Relaxed structures from a DFT study of CH3N(CH)CHCN(CH2)CH3 adsorbed on Co(0001)

They can include metastable forms and reference structures, such as a clean host or a free molecule. Learned potentials proposed many of the starting structures, and made any amorphous part.

A slab (C6Co64H10N2, net moment 101.7 μB), relaxed in rev-vdW-DF2 with the first 32 atoms held:
82
Lattice="9.913 0 0 -4.9565 8.5849 0 0 0 22.5" pbc="T T F"
Co 0 1.431 6
Co 2.478 1.431 6
Co 4.957 1.431 6
Co 7.435 1.431 6
Co -1.239 3.577 6
Co 1.239 3.577 6
Co 3.717 3.577 6
Co 6.196 3.577 6
Co -2.478 5.723 6
Co 0 5.723 6
Co 2.478 5.723 6
Co 4.957 5.723 6
Co -3.717 7.87 6
Co -1.239 7.87 6
Co 1.239 7.87 6
Co 3.717 7.87 6
Co 1.239 0.715 8.001
Co 3.717 0.715 8.001
Co 6.196 0.715 8.001
Co 8.674 0.715 8.001
Co 0 2.862 8.001
Co 2.478 2.862 8.001
Co 4.957 2.862 8.001
Co 7.435 2.862 8.001
Co -1.239 5.008 8.001
Co 1.239 5.008 8.001
Co 3.717 5.008 8.001
Co 6.196 5.008 8.001
Co -2.478 7.154 8.001
Co 0 7.154 8.001
Co 2.478 7.154 8.001
Co 4.957 7.154 8.001
Co 0.008 1.424 10.043
Co 2.483 1.417 10.033
Co 4.961 1.417 10.044
Co 7.444 1.421 10.037
Co -1.239 3.572 10.025
Co 1.242 3.571 10.015
Co 3.727 3.573 10.025
Co 6.2 3.569 10.033
Co -2.474 5.716 10.005
Co 0.001 5.728 10.027
Co 2.486 5.723 10.03
Co 4.969 5.723 10.032
Co 1.235 7.877 10.04
Co 3.723 7.867 10.049
Co -3.707 7.86 10.058
Co -1.239 7.862 10.07
Co 2.493 2.893 11.945
Co -1.249 4.999 11.95
Co 8.695 0.735 11.996
Co 1.234 0.764 12.018
Co 3.743 0.755 12.031
Co 6.228 0.766 12.047
Co -0.004 2.901 11.952
Co 4.965 2.869 11.971
Co 7.436 2.861 11.974
Co 1.249 4.972 11.953
Co 3.726 5.007 11.961
Co 6.204 5.006 11.962
Co -2.482 7.104 12.02
Co 0.014 7.092 12.039
Co 2.462 7.116 11.98
Co 4.929 7.144 12.011
C 1.208 8.036 13.41
C -2.382 8.293 13.533
C -4.825 8.399 13.653
H 5.052 7.294 13.916
C 3.876 0.137 13.951
N 1.423 0.374 14.012
H 2.041 7.583 14.008
N -0.048 7.69 13.973
H 9.247 0.334 14.211
H 4.046 0.908 14.716
H 2.27 2.121 14.838
H 0.645 5.96 14.951
C 1.481 1.391 15.066
H 0.523 1.925 15.091
H -1.111 6.271 15.09
C -0.117 6.738 15.093
H 1.674 0.918 16.044
H 0.047 7.267 16.048

A slab (C6Co64H10N2, net moment 101.8 μB), relaxed in rev-vdW-DF2 with the first 32 atoms held:
82
Lattice="9.913 0 0 -4.9565 8.5849 0 0 0 22.5" pbc="T T F"
Co 0 1.431 6
Co 2.478 1.431 6
Co 4.957 1.431 6
Co 7.435 1.431 6
Co -1.239 3.577 6
Co 1.239 3.577 6
Co 3.717 3.577 6
Co 6.196 3.577 6
Co -2.478 5.723 6
Co 0 5.723 6
Co 2.478 5.723 6
Co 4.957 5.723 6
Co -3.717 7.87 6
Co -1.239 7.87 6
Co 1.239 7.87 6
Co 3.717 7.87 6
Co 1.239 0.715 8.001
Co 3.717 0.715 8.001
Co 6.196 0.715 8.001
Co 8.674 0.715 8.001
Co 0 2.862 8.001
Co 2.478 2.862 8.001
Co 4.957 2.862 8.001
Co 7.435 2.862 8.001
Co -1.239 5.008 8.001
Co 1.239 5.008 8.001
Co 3.717 5.008 8.001
Co 6.196 5.008 8.001
Co -2.478 7.154 8.001
Co 0 7.154 8.001
Co 2.478 7.154 8.001
Co 4.957 7.154 8.001
Co 0.007 1.422 10.029
Co 2.484 1.417 10.041
Co 4.957 1.44 10.037
Co 7.434 1.428 10.025
Co -1.238 3.576 10.017
Co 1.246 3.576 10.032
Co 3.719 3.577 10.049
Co 6.199 3.584 10.043
Co -2.483 5.727 10.034
Co 0.007 5.728 10.026
Co 2.486 5.727 10.034
Co -1.243 7.874 10.044
Co 1.239 7.871 10.035
Co 3.715 7.869 10.006
Co 4.956 5.731 10.057
Co -3.72 7.866 10.067
Co -1.2 5 11.946
Co 1.193 0.75 12.038
Co 3.781 0.712 12.047
Co 6.2 0.714 11.973
Co 8.662 0.704 11.952
Co 7.472 2.834 11.953
Co -0.024 2.881 11.956
Co 2.441 2.859 11.984
Co 4.989 2.864 11.995
Co 1.245 5.008 11.963
Co 3.701 4.984 12.011
Co 6.238 4.976 12.02
Co -2.424 7.155 12.028
Co 0.019 7.152 11.973
Co 2.485 7.154 11.964
Co 4.917 7.172 12.018
C 2.607 1.318 13.407
C 5.998 6.661 13.53
C 4.864 4.497 13.652
H 3.887 5.014 13.915
C -2.891 7.575 13.943
N 1.683 0.401 13.968
H 2.633 2.266 14.007
N 5.994 5.333 14.016
H 4.918 3.541 14.201
H -2.137 7.338 14.708
H -1.98 5.18 14.834
H 0.524 1.858 14.951
H -0.07 0.176 15.094
C 0.826 0.811 15.092
H 6.873 3.78 15.108
C 6.903 4.877 15.07
H 1.372 0.694 16.044
H 6.599 5.294 16.045

A slab (C6Co64H10N2, net moment 100.9 μB), relaxed in rev-vdW-DF2 with the first 32 atoms held:
82
Lattice="9.913 0 0 -4.9565 8.5849 0 0 0 22.5" pbc="T T F"
Co 0 1.431 6
Co 2.478 1.431 6
Co 4.957 1.431 6
Co 7.435 1.431 6
Co -1.239 3.577 6
Co 1.239 3.577 6
Co 3.717 3.577 6
Co 6.196 3.577 6
Co -2.478 5.723 6
Co 0 5.723 6
Co 2.478 5.723 6
Co 4.957 5.723 6
Co -3.717 7.87 6
Co -1.239 7.87 6
Co 1.239 7.87 6
Co 3.717 7.87 6
Co 1.239 0.715 8.001
Co 3.717 0.715 8.001
Co 6.196 0.715 8.001
Co 8.674 0.715 8.001
Co 0 2.862 8.001
Co 2.478 2.862 8.001
Co 4.957 2.862 8.001
Co 7.435 2.862 8.001
Co -1.239 5.008 8.001
Co 1.239 5.008 8.001
Co 3.717 5.008 8.001
Co 6.196 5.008 8.001
Co -2.478 7.154 8.001
Co 0 7.154 8.001
Co 2.478 7.154 8.001
Co 4.957 7.154 8.001
Co 0.016 1.423 10.048
Co 4.951 1.437 10.041
Co 7.441 1.431 10.032
Co -1.237 3.573 10.026
Co 1.245 3.57 10.021
Co 3.729 3.563 10.036
Co 6.192 3.566 10.025
Co -2.472 5.729 10.027
Co 0.002 5.722 10.025
Co 2.483 5.725 10.019
Co 4.966 5.731 10.023
Co -3.708 7.893 10.049
Co 1.243 7.872 10.028
Co 3.723 7.876 10.035
Co 2.47 1.42 10.052
Co -1.249 7.869 10.054
Co 1.237 5.022 11.948
Co 3.722 5.025 11.931
Co 6.207 4.972 11.933
Co 3.788 0.683 12.038
Co 6.21 0.71 11.961
Co 8.659 0.733 11.973
Co -0.021 2.876 11.963
Co 2.473 2.908 11.978
Co 7.434 2.857 11.967
Co -1.221 4.991 11.958
Co -2.449 7.079 12.045
Co 0.037 7.138 11.961
Co 4.947 7.127 11.987
Co 2.483 7.155 11.962
Co 4.966 2.878 12.07
Co 1.192 0.783 12.233
C -3.772 7.855 13.374
C 2.588 1.354 13.453
N 2.853 2.702 13.904
C 4.27 3.09 13.936
C 3.273 0.217 13.986
H 5.304 7.374 13.959
N -2.5 7.621 13.989
H 4.332 4.108 14.355
H 4.878 2.406 14.559
H 4.052 0.245 14.755
H 0.962 2.893 14.796
H -2.992 5.809 14.912
C 1.999 3.2 14.99
H 2.054 4.298 15.013
H -1.298 6.321 15.118
C -2.339 6.672 15.094
H 2.34 2.786 15.957
H -2.597 7.156 16.052

A slab (C6Co64H10N2, net moment 100.9 μB), relaxed in rev-vdW-DF2 with the first 32 atoms held:
82
Lattice="9.913 0 0 -4.9565 8.5849 0 0 0 22.5" pbc="T T F"
Co 0 1.431 6
Co 2.478 1.431 6
Co 4.957 1.431 6
Co 7.435 1.431 6
Co -1.239 3.577 6
Co 1.239 3.577 6
Co 3.717 3.577 6
Co 6.196 3.577 6
Co -2.478 5.723 6
Co 0 5.723 6
Co 2.478 5.723 6
Co 4.957 5.723 6
Co -3.717 7.87 6
Co -1.239 7.87 6
Co 1.239 7.87 6
Co 3.717 7.87 6
Co 1.239 0.715 8.001
Co 3.717 0.715 8.001
Co 6.196 0.715 8.001
Co 8.674 0.715 8.001
Co 0 2.862 8.001
Co 2.478 2.862 8.001
Co 4.957 2.862 8.001
Co 7.435 2.862 8.001
Co -1.239 5.008 8.001
Co 1.239 5.008 8.001
Co 3.717 5.008 8.001
Co 6.196 5.008 8.001
Co -2.478 7.154 8.001
Co 0 7.154 8.001
Co 2.478 7.154 8.001
Co 4.957 7.154 8.001
Co 0.011 1.416 10.036
Co 2.475 1.42 10.025
Co 4.958 1.426 10.026
Co 7.44 1.423 10.021
Co -1.234 3.578 10.02
Co 1.248 3.585 10.023
Co 3.723 3.583 10.027
Co 6.197 3.575 10.025
Co -2.475 5.725 10.028
Co 0.005 5.73 10.036
Co -3.724 7.875 10.041
Co -1.233 7.87 10.032
Co 1.255 7.861 10.048
Co 2.488 5.746 10.05
Co 4.946 5.722 10.054
Co 3.709 7.858 10.052
Co 2.49 2.825 11.934
Co 0.005 2.878 11.931
Co 7.433 2.874 11.949
Co 3.716 0.71 11.966
Co 6.175 0.728 11.963
Co 8.668 0.759 11.979
Co 4.975 2.844 11.958
Co 3.747 4.932 12.046
Co -1.236 5.008 11.963
Co 1.229 4.979 11.988
Co 6.232 4.99 11.963
Co -2.464 7.148 11.961
Co 5.026 7.119 12.036
Co -0.015 7.171 11.973
Co 1.248 0.731 12.069
Co 2.43 7.22 12.235
C 2.422 5.706 13.376
C 3.829 7.787 13.453
N 9.047 0.55 13.905
C 0.549 0.944 13.932
H 1.585 5.226 13.96
N 3.695 5.469 13.989
C 4.513 6.65 13.985
H 0.605 1.963 14.352
H 1.16 0.264 14.555
H 7.157 0.721 14.798
H 5.293 6.678 14.753
H 3.201 3.656 14.909
C 8.19 1.04 14.992
H 8.235 2.139 15.015
H 4.897 4.164 15.111
C 3.856 4.517 15.091
H 8.535 0.628 15.959
H 3.601 4.999 16.051
